Relaxed crystal structures

BiCu2O4 (I41/a), relaxed in r2SCAN+U:
{"group": "I4_1/a", "origin": 2, "cell": {"a": 5.782, "c": 9.72}, "sites": [["Bi", "4a", 0, 0.25, 0.125], ["Cu", "8d", 0, 0, 0.5], ["O", "16f", 0.1425, 0.0309, 0.3245]]}

Bi7Cu16O28(PO4) (C2), relaxed in r2SCAN+U:
{"group": "C2", "cell": {"a": 17.818, "b": 9.891, "c": 8.255, "beta": 117.01}, "sites": [["Bi", "2a", 0, 0, 0], ["Bi", "4c", 0.1227, 0.2663, 0.3837], ["Bi", "4c", 0.1345, 0.7652, 0.9035], ["Bi", "4c", 0.2482, 0.0072, 0.7434], ["Cu", "4c", 0.0529, 0.361, 0.9371], ["Cu", "4c", 0.0585, 0.6286, 0.2065], ["Cu", "4c", 0.0596, 0.8883, 0.4305], ["Cu", "4c", 0.0642, 0.1267, 0.6917], ["Cu", "4c", 0.18, 0.3823, 0.802], ["Cu", "4c", 0.1894, 0.8822, 0.3213], ["Cu", "4c", 0.1899, 0.1285, 0.0686], ["Cu", "4c", 0.1923, 0.6292, 0.5606], ["P", "2b", 0, 0.6177, 0.5], ["O", "4c", 0.0132, 0.8059, 0.1941], ["O", "4c", 0.0162, 0.5505, 0.6791], ["O", "4c", 0.022, 0.2911, 0.7053], ["O", "4c", 0.0318, 0.0591, 0.3137], ["O", "4c", 0.0796, 0.4476, 0.1604], ["O", "4c", 0.0807, 0.7098, 0.55], ["O", "4c", 0.0959, 0.1963, 0.0776], ["O", "4c", 0.1101, 0.9595, 0.6791], ["O", "4c", 0.1499, 0.9554, 0.079], ["O", "4c", 0.1575, 0.2029, 0.6874], ["O", "4c", 0.1573, 0.704, 0.1939], ["O", "4c", 0.1584, 0.4492, 0.5695], ["O", "4c", 0.2055, 0.0642, 0.4377], ["O", "4c", 0.2146, 0.5578, 0.9298], ["O", "4c", 0.2249, 0.3024, 0.0438], ["O", "4c", 0.2325, 0.8086, 0.5609]]}

Bi7Cu16NbO32 (C2), relaxed in r2SCAN+U:
{"group": "C2", "cell": {"a": 17.856, "b": 9.688, "c": 8.235, "beta": 116.72}, "sites": [["Bi", "2a", 0, 0, 0], ["Bi", "4c", 0.1234, 0.7495, 0.8702], ["Bi", "4c", 0.1262, 0.2359, 0.3796], ["Bi", "4c", 0.2483, 0.492, 0.2471], ["Cu", "4c", 0.0567, 0.3727, 0.9154], ["Cu", "4c", 0.0605, 0.6189, 0.1907], ["Cu", "4c", 0.0614, 0.1225, 0.6776], ["Cu", "4c", 0.0623, 0.8681, 0.4383], ["Cu", "4c", 0.177, 0.6133, 0.5573], ["Cu", "4c", 0.186, 0.3667, 0.8096], ["Cu", "4c", 0.186, 0.8652, 0.3097], ["Cu", "4c", 0.1867, 0.1175, 0.0567], ["Nb", "2b", 0, 0.492, 0.5], ["O", "4c", 0.0152, 0.3099, 0.6656], ["O", "4c", 0.0198, 0.7931, 0.1981], ["O", "4c", 0.0268, 0.5444, 0.7713], ["O", "4c", 0.0405, 0.0516, 0.3209], ["O", "4c", 0.0768, 0.6761, 0.5449], ["O", "4c", 0.0877, 0.1917, 0.0358], ["O", "4c", 0.0954, 0.4466, 0.1577], ["O", "4c", 0.1068, 0.9398, 0.6812], ["O", "4c", 0.1257, 0.4468, 0.5676], ["O", "4c", 0.1472, 0.944, 0.0714], ["O", "4c", 0.153, 0.6899, 0.1811], ["O", "4c", 0.1646, 0.1916, 0.6821], ["O", "4c", 0.2163, 0.5441, 0.9333], ["O", "4c", 0.2171, 0.7868, 0.5453], ["O", "4c", 0.2258, 0.0405, 0.4352], ["O", "4c", 0.2281, 0.2899, 0.0484]]}

Bi7Cu16VO32 (C2), relaxed in r2SCAN+U:
{"group": "C2", "cell": {"a": 17.842, "b": 9.65, "c": 8.199, "beta": 116.76}, "sites": [["Bi", "2a", 0, 0, 0], ["Bi", "4c", 0.122, 0.244, 0.3796], ["Bi", "4c", 0.123, 0.7447, 0.8688], ["Bi", "4c", 0.2495, 0.4903, 0.2533], ["Cu", "4c", 0.0574, 0.3725, 0.9153], ["Cu", "4c", 0.0596, 0.6172, 0.1913], ["Cu", "4c", 0.0609, 0.1213, 0.679], ["Cu", "4c", 0.0621, 0.8667, 0.4385], ["Cu", "4c", 0.1744, 0.6106, 0.5551], ["Cu", "4c", 0.1837, 0.3682, 0.8072], ["Cu", "4c", 0.1874, 0.1185, 0.0585], ["Cu", "4c", 0.1867, 0.8634, 0.3095], ["V", "2b", 0, 0.4969, 0.5], ["O", "4c", 0.0137, 0.3079, 0.6666], ["O", "4c", 0.0183, 0.7917, 0.1972], ["O", "4c", 0.0283, 0.5441, 0.7727], ["O", "4c", 0.0405, 0.0511, 0.3212], ["O", "4c", 0.0752, 0.6745, 0.5455], ["O", "4c", 0.0871, 0.1913, 0.0333], ["O", "4c", 0.0955, 0.4446, 0.1598], ["O", "4c", 0.1062, 0.9384, 0.682], ["O", "4c", 0.1226, 0.4448, 0.5642], ["O", "4c", 0.1478, 0.9441, 0.0717], ["O", "4c", 0.1517, 0.6888, 0.1768], ["O", "4c", 0.1628, 0.1911, 0.6834], ["O", "4c", 0.2141, 0.5469, 0.9262], ["O", "4c", 0.2139, 0.7858, 0.5443], ["O", "4c", 0.2283, 0.292, 0.048], ["O", "4c", 0.2298, 0.0354, 0.4415]]}

Bi7Cu16TaO32 (C2), relaxed in r2SCAN+U:
{"group": "C2", "cell": {"a": 17.853, "b": 9.687, "c": 8.234, "beta": 116.7}, "sites": [["Bi", "2a", 0, 0, 0], ["Bi", "4c", 0.1235, 0.7499, 0.8702], ["Bi", "4c", 0.1264, 0.2355, 0.3795], ["Bi", "4c", 0.2482, 0.492, 0.2468], ["Cu", "4c", 0.0565, 0.3728, 0.9148], ["Cu", "4c", 0.0604, 0.6188, 0.191], ["Cu", "4c", 0.0614, 0.1227, 0.6775], ["Cu", "4c", 0.0623, 0.8681, 0.4384], ["Cu", "4c", 0.1768, 0.613, 0.5572], ["Cu", "4c", 0.186, 0.3666, 0.8096], ["Cu", "4c", 0.186, 0.8649, 0.3098], ["Cu", "4c", 0.1867, 0.1175, 0.0567], ["Ta", "2b", 0, 0.4918, 0.5], ["O", "4c", 0.0152, 0.3104, 0.6649], ["O", "4c", 0.0198, 0.7931, 0.1982], ["O", "4c", 0.0266, 0.5445, 0.7695], ["O", "4c", 0.0406, 0.0516, 0.321], ["O", "4c", 0.0765, 0.6757, 0.5449], ["O", "4c", 0.0876, 0.1917, 0.0355], ["O", "4c", 0.0952, 0.4466, 0.1573], ["O", "4c", 0.1069, 0.9399, 0.6814], ["O", "4c", 0.1251, 0.4466, 0.5672], ["O", "4c", 0.1472, 0.944, 0.0716], ["O", "4c", 0.1529, 0.6897, 0.1811], ["O", "4c", 0.1647, 0.1915, 0.682], ["O", "4c", 0.2164, 0.544, 0.9332], ["O", "4c", 0.217, 0.7865, 0.5454], ["O", "4c", 0.2259, 0.0402, 0.4353], ["O", "4c", 0.2281, 0.2898, 0.0483]]}

Bi7Cu16CrO32 (C2), relaxed in r2SCAN+U:
{"group": "C2", "cell": {"a": 17.778, "b": 9.733, "c": 8.257, "beta": 116.9}, "sites": [["Bi", "2a", 0, 0, 0], ["Bi", "4c", 0.1186, 0.2548, 0.3776], ["Bi", "4c", 0.1265, 0.7466, 0.8796], ["Bi", "4c", 0.2498, 0.4932, 0.2536], ["Cu", "4c", 0.0598, 0.372, 0.926], ["Cu", "4c", 0.06, 0.6192, 0.194], ["Cu", "4c", 0.0612, 0.8712, 0.4365], ["Cu", "4c", 0.0619, 0.1189, 0.6879], ["Cu", "4c", 0.1769, 0.6156, 0.5567], ["Cu", "4c", 0.1792, 0.3741, 0.8035], ["Cu", "4c", 0.1877, 0.1225, 0.0658], ["Cu", "4c", 0.1882, 0.8663, 0.3142], ["Cr", "2b", 0, 0.5434, 0.5], ["O", "4c", 0.019, 0.2887, 0.694], ["O", "4c", 0.02, 0.7926, 0.1988], ["O", "4c", 0.0294, 0.5468, 0.7743], ["O", "4c", 0.0352, 0.049, 0.3157], ["O", "4c", 0.082, 0.691, 0.556], ["O", "4c", 0.0895, 0.1935, 0.0556], ["O", "4c", 0.0965, 0.4472, 0.1669], ["O", "4c", 0.104, 0.9476, 0.6776], ["O", "4c", 0.1217, 0.4516, 0.5605], ["O", "4c", 0.1491, 0.9486, 0.0788], ["O", "4c", 0.1537, 0.691, 0.1827], ["O", "4c", 0.157, 0.1933, 0.6866], ["O", "4c", 0.2147, 0.5515, 0.926], ["O", "4c", 0.2185, 0.7887, 0.5492], ["O", "4c", 0.2252, 0.2964, 0.0458], ["O", "4c", 0.2298, 0.0369, 0.4465]]}

Bi7Cu16HfO32 (C2), relaxed in r2SCAN+U:
{"group": "C2", "cell": {"a": 17.876, "b": 9.688, "c": 8.25, "beta": 116.83}, "sites": [["Bi", "2a", 0, 0, 0], ["Bi", "4c", 0.1233, 0.7483, 0.8699], ["Bi", "4c", 0.125, 0.2407, 0.3784], ["Bi", "4c", 0.2489, 0.494, 0.2491], ["Cu", "4c", 0.0582, 0.3733, 0.9208], ["Cu", "4c", 0.0611, 0.1232, 0.6796], ["Cu", "4c", 0.0606, 0.6199, 0.1895], ["Cu", "4c", 0.0625, 0.8692, 0.439], ["Cu", "4c", 0.179, 0.616, 0.5578], ["Cu", "4c", 0.1862, 0.3694, 0.8093], ["Cu", "4c", 0.1864, 0.8676, 0.3104], ["Cu", "4c", 0.1869, 0.1202, 0.0582], ["Hf", "2b", 0, 0.4939, 0.5], ["O", "4c", 0.0162, 0.3066, 0.6742], ["O", "4c", 0.0203, 0.7941, 0.1982], ["O", "4c", 0.0295, 0.5471, 0.7844], ["O", "4c", 0.0389, 0.0513, 0.3203], ["O", "4c", 0.0805, 0.6822, 0.5493], ["O", "4c", 0.0883, 0.1932, 0.0413], ["O", "4c", 0.0974, 0.4475, 0.1623], ["O", "4c", 0.1056, 0.9428, 0.6812], ["O", "4c", 0.1306, 0.4475, 0.5675], ["O", "4c", 0.1474, 0.9466, 0.0725], ["O", "4c", 0.1539, 0.6915, 0.1819], ["O", "4c", 0.1622, 0.1925, 0.6841], ["O", "4c", 0.2161, 0.5477, 0.9319], ["O", "4c", 0.2194, 0.7897, 0.5468], ["O", "4c", 0.2246, 0.0427, 0.4374], ["O", "4c", 0.2277, 0.2931, 0.0485]]}

Bi7Cu16MnO32 (C2), relaxed in r2SCAN+U:
{"group": "C2", "cell": {"a": 17.771, "b": 9.711, "c": 8.339, "beta": 117.17}, "sites": [["Bi", "2a", 0, 0, 0], ["Bi", "4c", 0.118, 0.2554, 0.3772], ["Bi", "4c", 0.1262, 0.7443, 0.8843], ["Bi", "4c", 0.2486, 0.9929, 0.7444], ["Cu", "4c", 0.0605, 0.8717, 0.4353], ["Cu", "4c", 0.0609, 0.1206, 0.688], ["Cu", "4c", 0.0609, 0.6201, 0.1887], ["Cu", "4c", 0.062, 0.3723, 0.9362], ["Cu", "4c", 0.1752, 0.6155, 0.5555], ["Cu", "4c", 0.178, 0.3745, 0.8038], ["Cu", "4c", 0.1881, 0.1227, 0.0672], ["Cu", "4c", 0.1892, 0.8671, 0.3163], ["Mn", "2b", 0, 0.5416, 0.5], ["O", "4c", 0.0194, 0.2916, 0.7008], ["O", "4c", 0.0214, 0.7936, 0.1983], ["O", "4c", 0.0336, 0.5488, 0.8051], ["O", "4c", 0.0359, 0.0503, 0.3143], ["O", "4c", 0.0805, 0.6905, 0.557], ["O", "4c", 0.0904, 0.1932, 0.0607], ["O", "4c", 0.1006, 0.4472, 0.1756], ["O", "4c", 0.1009, 0.9484, 0.6741], ["O", "4c", 0.1195, 0.4518, 0.5606], ["O", "4c", 0.1502, 0.9487, 0.0823], ["O", "4c", 0.1557, 0.1942, 0.6857], ["O", "4c", 0.1567, 0.6919, 0.1856], ["O", "4c", 0.2145, 0.552, 0.9267], ["O", "4c", 0.2158, 0.7894, 0.5481], ["O", "4c", 0.2243, 0.2969, 0.0447], ["O", "4c", 0.2322, 0.0365, 0.45]]}

Bi7Cu16SeO32 (C2), relaxed in r2SCAN+U:
{"group": "C2", "cell": {"a": 17.913, "b": 9.761, "c": 8.297, "beta": 117.03}, "sites": [["Bi", "2a", 0, 0, 0], ["Bi", "4c", 0.1197, 0.2502, 0.3816], ["Bi", "4c", 0.1297, 0.7439, 0.8935], ["Bi", "4c", 0.2468, 0.9852, 0.7397], ["Cu", "4c", 0.0591, 0.8656, 0.4311], ["Cu", "4c", 0.0604, 0.3652, 0.9274], ["Cu", "4c", 0.0608, 0.6163, 0.19], ["Cu", "4c", 0.062, 0.1113, 0.6877], ["Cu", "4c", 0.1818, 0.3661, 0.8049], ["Cu", "4c", 0.1838, 0.6098, 0.5586], ["Cu", "4c", 0.1859, 0.868, 0.3149], ["Cu", "4c", 0.1884, 0.117, 0.0648], ["Se", "2b", 0, 0.5444, 0.5], ["O", "4c", 0.0191, 0.7881, 0.195], ["O", "4c", 0.0197, 0.2805, 0.6969], ["O", "4c", 0.029, 0.5431, 0.7829], ["O", "4c", 0.0334, 0.0422, 0.3137], ["O", "4c", 0.0764, 0.6747, 0.544], ["O", "4c", 0.0906, 0.1882, 0.0543], ["O", "4c", 0.0975, 0.4443, 0.1654], ["O", "4c", 0.1033, 0.9386, 0.6729], ["O", "4c", 0.1402, 0.437, 0.5664], ["O", "4c", 0.149, 0.9437, 0.0774], ["O", "4c", 0.1548, 0.6908, 0.1857], ["O", "4c", 0.1561, 0.1853, 0.6866], ["O", "4c", 0.2146, 0.5459, 0.9249], ["O", "4c", 0.2169, 0.792, 0.5476], ["O", "4c", 0.2176, 0.0416, 0.44], ["O", "4c", 0.2264, 0.2899, 0.0461]]}

Bi7Cu16TaO32 (C2), relaxed in HSEsol:
{"group": "C2", "cell": {"a": 17.918, "b": 9.558, "c": 8.08, "beta": 116.49}, "sites": [["Bi", "2a", 0, 0, 0], ["Bi", "4c", 0.1193, 0.2407, 0.3807], ["Bi", "4c", 0.1238, 0.7423, 0.8641], ["Bi", "4c", 0.249, 0.9879, 0.7445], ["Cu", "4c", 0.0574, 0.3721, 0.9198], ["Cu", "4c", 0.0604, 0.6207, 0.1969], ["Cu", "4c", 0.0614, 0.8646, 0.4422], ["Cu", "4c", 0.0631, 0.1185, 0.6821], ["Cu", "4c", 0.1785, 0.6101, 0.5593], ["Cu", "4c", 0.1849, 0.3627, 0.8087], ["Cu", "4c", 0.1852, 0.8666, 0.3145], ["Cu", "4c", 0.1872, 0.1156, 0.0667], ["Ta", "2b", 0, 0.4921, 0.5], ["O", "4c", 0.0153, 0.3059, 0.6692], ["O", "4c", 0.0175, 0.7904, 0.2004], ["O", "4c", 0.0263, 0.5436, 0.7737], ["O", "4c", 0.038, 0.0482, 0.3237], ["O", "4c", 0.0769, 0.6769, 0.5531], ["O", "4c", 0.0877, 0.1888, 0.0339], ["O", "4c", 0.0952, 0.4501, 0.1617], ["O", "4c", 0.1116, 0.936, 0.6889], ["O", "4c", 0.1202, 0.4397, 0.5631], ["O", "4c", 0.1482, 0.9423, 0.0844], ["O", "4c", 0.154, 0.6947, 0.2035], ["O", "4c", 0.1637, 0.1876, 0.6836], ["O", "4c", 0.2175, 0.5429, 0.9208], ["O", "4c", 0.2202, 0.0339, 0.426], ["O", "4c", 0.2201, 0.7928, 0.5411], ["O", "4c", 0.2269, 0.2869, 0.053]]}
